Relaxed surfaces of MgTe (P63/mmc)

Miller indices refer to the conventional cell with roughly a = 4.2 Å, c = 6.8 Å. A slab's termination, or an adsorbate's site, needn't be the most stable one. Unless it was free, the lattice is the bulk crystal's, which may come from another functional.

A (11-24) slab (16 Mg and 16 Te atoms), relaxed in PBEsol:
32
Lattice="7.2396 0 0 0 10.7844 0 0 0 23.5623" pbc="T T F"
Te 1.037 1.658 7.024
Te 6.202 7.05 7.024
Mg 0.11 4.326 7.456
Mg 7.129 9.718 7.456
Te 2.525 5.357 8.397
Te 4.715 10.75 8.397
Mg 3.317 2.506 8.542
Mg 3.923 7.898 8.542
Mg 7.208 1.143 9.7
Mg 0.032 6.536 9.7
Te 5.912 3.758 9.791
Te 1.327 9.15 9.791
Mg 3.566 4.821 11.103
Mg 3.674 10.213 11.103
Te 2.395 2.12 11.196
Te 4.844 7.512 11.196
Te 6.015 0.541 12.367
Te 1.224 5.933 12.367
Mg 0.054 3.232 12.46
Mg 7.186 8.624 12.46
Te 4.947 4.295 13.771
Te 2.293 9.687 13.771
Mg 3.588 1.518 13.862
Mg 3.652 6.91 13.862
Mg 6.936 0.155 15.02
Mg 0.303 5.547 15.02
Te 1.095 2.696 15.165
Te 6.144 8.088 15.165
Mg 3.509 3.727 16.106
Mg 3.73 9.119 16.106
Te 4.657 1.003 16.538
Te 2.583 6.395 16.538

A (10-12) slab (12 Mg and 12 Te atoms), relaxed in PBEsol:
24
Lattice="4.1798 0 0 0 9.9414 0 0 0 27.5509" pbc="T T F"
Te 2.09 0.182 7.105
Mg 0 2.016 7.706
Te 2.09 4.376 7.775
Mg 2.09 7.274 7.887
Te 0 7.609 9.709
Mg 0 4.645 9.86
Mg 2.09 9.808 9.964
Te 0 1.811 10.574
Te 2.09 4.935 12.065
Mg 0 6.893 12.601
Mg 2.09 2.042 12.653
Te 2.09 9.028 12.86
Te 0 2.344 14.691
Mg 2.09 4.479 14.95
Mg 0 9.33 14.898
Te 0 6.437 15.486
Te 2.09 9.561 16.977
Mg 0 1.564 17.587
Mg 2.09 6.727 17.691
Te 2.09 3.763 17.842
Mg 0 4.098 19.664
Te 0 6.996 19.776
Mg 2.09 9.356 19.845
Te 0 1.249 20.446

A (10-11) slab (20 Mg and 20 Te atoms), relaxed in PBEsol:
40
Lattice="7.9932 0 0 -2.1857 8.0688 0 0 0 30.3033" pbc="T T F"
Mg 5.522 7.954 8.084
Te 4.294 3.294 8.33
Te 2.962 7.321 8.323
Te 0.275 2.367 8.948
Mg 1.925 4.703 8.898
Te -0.612 6.246 8.969
Mg 2.81 0.932 9.066
Mg 5.678 1.674 10.299
Mg 4.713 5.43 10.254
Te 2.155 4.902 11.736
Te 3.269 0.9 11.838
Mg 0.677 2.331 11.927
Mg -0.402 6.408 11.904
Te 5.026 7.843 12.101
Te 6.176 3.844 12.243
Mg 3.627 3.174 13.609
Mg 2.557 7.159 13.571
Te 1.051 2.455 14.869
Te -0.029 6.483 14.86
Mg 5.434 7.971 15.083
Mg 6.524 3.929 15.22
Te 5.1 1.376 15.434
Te 3.995 5.417 15.443
Mg 2.523 0.657 16.694
Mg 1.408 4.741 16.733
Te 5.783 8.056 18.061
Te -1.061 4.057 18.203
Mg 5.473 1.501 18.376
Mg 4.367 5.493 18.399
Te 2.882 2.931 18.465
Te 1.81 6.998 18.567
Mg 0.473 2.157 20.004
Mg -0.748 6.47 20.049
Mg 3.341 2.899 21.238
Te 4.577 5.654 21.335
Te 5.876 1.464 21.355
Mg 2.04 7.197 21.405
Te 1.857 0.537 21.973
Te 1.003 4.579 21.98
Mg 6.436 3.946 22.22

A (20-23) slab (32 Mg and 32 Te atoms), relaxed in PBEsol with the first 22 atoms held:
64
Lattice="8.3596 0 0 2.0899 17.4243 0 0 0 25.6433" pbc="T T F"
Te 4.18 12.332 10.816
Te 8.36 12.332 10.816
Mg 4.18 5.328 11.406
Mg 8.36 5.328 11.406
Te 2.09 15.748 11.996
Te 6.27 15.748 11.996
Mg 2.09 0.408 12.114
Mg 6.27 0.408 12.114
Te 4.18 2.492 12.232
Te 8.36 2.492 12.232
Mg 2.09 12.912 12.822
Mg 6.27 12.912 12.822
Te 2.09 5.908 13.411
Te 6.27 5.908 13.411
Mg 4.18 7.992 13.529
Mg 8.36 7.992 13.529
Te 2.09 10.076 13.647
Te 6.27 10.076 13.647
Mg 2.09 3.072 14.237
Mg 6.27 3.072 14.237
Te 4.18 13.492 14.827
Te 8.36 13.492 14.827
Te 6.271 10.05 7.666
Te 2.09 10.312 7.681
Te 6.268 14.253 7.717
Te 2.089 14.313 7.903
Mg 4.34 12.097 7.991
Mg 8.201 12.099 7.991
Mg 2.082 16.956 8.003
Mg 2.091 7.698 8.814
Mg 6.269 7.571 8.901
Te 2.184 0.712 9.069
Te 6.175 0.72 9.081
Te 2.073 4.839 9.231
Te 6.289 4.777 9.239
Mg 8.375 2.641 9.439
Mg 4.16 2.794 9.362
Mg 4.339 15.039 9.776
Mg 8.197 15.044 9.774
Te 4.16 8.166 10.648
Te 8.38 8.165 10.649
Mg 6.27 10.319 10.623
Mg 2.09 10.377 10.58
Te 2.11 0.235 14.995
Te 6.249 0.235 14.994
Mg 2.09 15.505 15.02
Mg 6.27 15.447 15.064
Mg 4.02 10.786 15.867
Mg 8.522 10.781 15.869
Mg 6.254 5.76 16.204
Mg 2.11 5.606 16.281
Te 4.197 3.562 16.413
Te 8.341 3.623 16.404
Te 4.086 7.689 16.574
Te 8.455 7.681 16.562
Mg 8.36 0.83 16.742
Mg 4.178 0.703 16.829
Mg 6.278 8.869 17.64
Te 6.271 11.512 17.741
Mg 4.02 13.728 17.653
Mg 8.518 13.725 17.652
Te 2.091 11.572 17.926
Te 6.27 15.513 17.962
Te 2.089 15.775 17.977
